Relaxed structures: P42/mnm RuO2(100) on P21/c MoO2(10-1)

6 cells of RuO2(100) on 3 of MoO2(10-1), with [01-1] along [101]; the film is strained by +2.4% and −4.8% in the plane and +1.7% along its normal. The learned potential PET-MAD placed the film on the substrate, for up to three pairs of terminations. DFT then relaxed up to 6 Å on each side of the interface, with the rest of the substrate held and the rest of the film rigid, and the same atoms of each slab alone.

The strained slab of P42/mnm RuO2(100) alone (72 O and 36 Ru atoms), relaxed in r2SCAN+rVV10:
108
Lattice="0 5.5687 0 -14.5955 0 0 0 0 26.88" pbc="T T F"
O -10.805 1.513 6.803
O -3.507 1.513 6.803
O -8.372 3.369 6.803
O -1.075 3.369 6.803
O -13.237 5.226 6.803
O -5.94 5.226 6.803
Ru -11.689 0.137 7.762
Ru -4.392 0.137 7.762
Ru -9.257 1.993 7.762
Ru -1.959 1.993 7.762
Ru -14.122 3.849 7.762
Ru -6.824 3.849 7.762
O -9.899 0.239 8.588
O -2.602 0.239 8.589
O -7.467 2.095 8.589
O -0.169 2.095 8.588
O -12.332 3.951 8.588
O -5.034 3.951 8.588
O -12.337 1.203 9.169
O -5.039 1.203 9.17
O -9.904 3.059 9.169
O -2.607 3.059 9.169
O -7.472 4.916 9.169
O -0.174 4.916 9.17
Ru -14.075 1.001 10.034
Ru -6.778 1 10.034
Ru -11.643 2.857 10.034
Ru -4.345 2.857 10.034
Ru -9.21 4.713 10.034
Ru -1.912 4.713 10.034
O -8.524 0.805 10.897
O -1.226 0.805 10.897
O -13.389 2.661 10.897
O -6.091 2.661 10.897
O -10.957 4.518 10.897
O -3.659 4.517 10.897
O -10.96 1.734 11.443
O -3.662 1.734 11.443
O -8.527 3.59 11.443
O -1.229 3.591 11.443
O -13.392 5.447 11.443
O -6.095 5.447 11.443
Ru -11.658 0.09 12.312
Ru -4.36 0.09 12.312
Ru -9.225 1.946 12.312
Ru -1.927 1.946 12.312
Ru -14.091 3.802 12.312
Ru -6.793 3.802 12.312
O -9.921 0.298 13.184
O -2.624 0.298 13.184
O -7.489 2.155 13.184
O -0.191 2.155 13.184
O -12.354 4.011 13.184
O -5.056 4.011 13.184
O -12.356 1.226 13.696
O -5.059 1.226 13.696
O -9.924 3.082 13.696
O -2.626 3.082 13.696
O -7.491 4.939 13.696
O -0.194 4.939 13.696
Ru -14.08 1.014 14.578
Ru -6.782 1.014 14.578
Ru -11.648 2.87 14.578
Ru -4.35 2.87 14.578
Ru -9.215 4.727 14.578
Ru -1.917 4.727 14.578
O -8.517 0.802 15.442
O -1.219 0.802 15.442
O -13.382 2.658 15.442
O -6.084 2.658 15.442
O -10.949 4.514 15.442
O -3.652 4.514 15.442
O -10.952 1.727 15.987
O -3.654 1.727 15.987
O -8.519 3.583 15.987
O -1.222 3.583 15.987
O -13.384 5.439 15.987
O -6.087 5.439 15.987
Ru -11.644 0.077 16.856
Ru -4.346 0.077 16.856
Ru -9.212 1.934 16.856
Ru -1.914 1.934 16.856
Ru -14.077 3.79 16.856
Ru -6.779 3.79 16.856
O -9.905 0.281 17.723
O -2.607 0.281 17.723
O -7.472 2.137 17.723
O -0.174 2.137 17.723
O -12.337 3.993 17.723
O -5.039 3.993 17.723
O -12.325 1.188 18.296
O -5.027 1.188 18.296
O -9.892 3.045 18.296
O -2.595 3.045 18.296
O -7.46 4.901 18.296
O -0.162 4.901 18.296
Ru -14.123 1.069 19.13
Ru -6.825 1.069 19.13
Ru -11.69 2.925 19.13
Ru -4.393 2.925 19.13
Ru -9.258 4.781 19.13
Ru -1.96 4.781 19.13
O -8.395 0.608 20.071
O -1.097 0.608 20.071
O -13.26 2.464 20.071
O -5.963 2.464 20.071
O -10.828 4.32 20.071
O -3.53 4.32 20.071
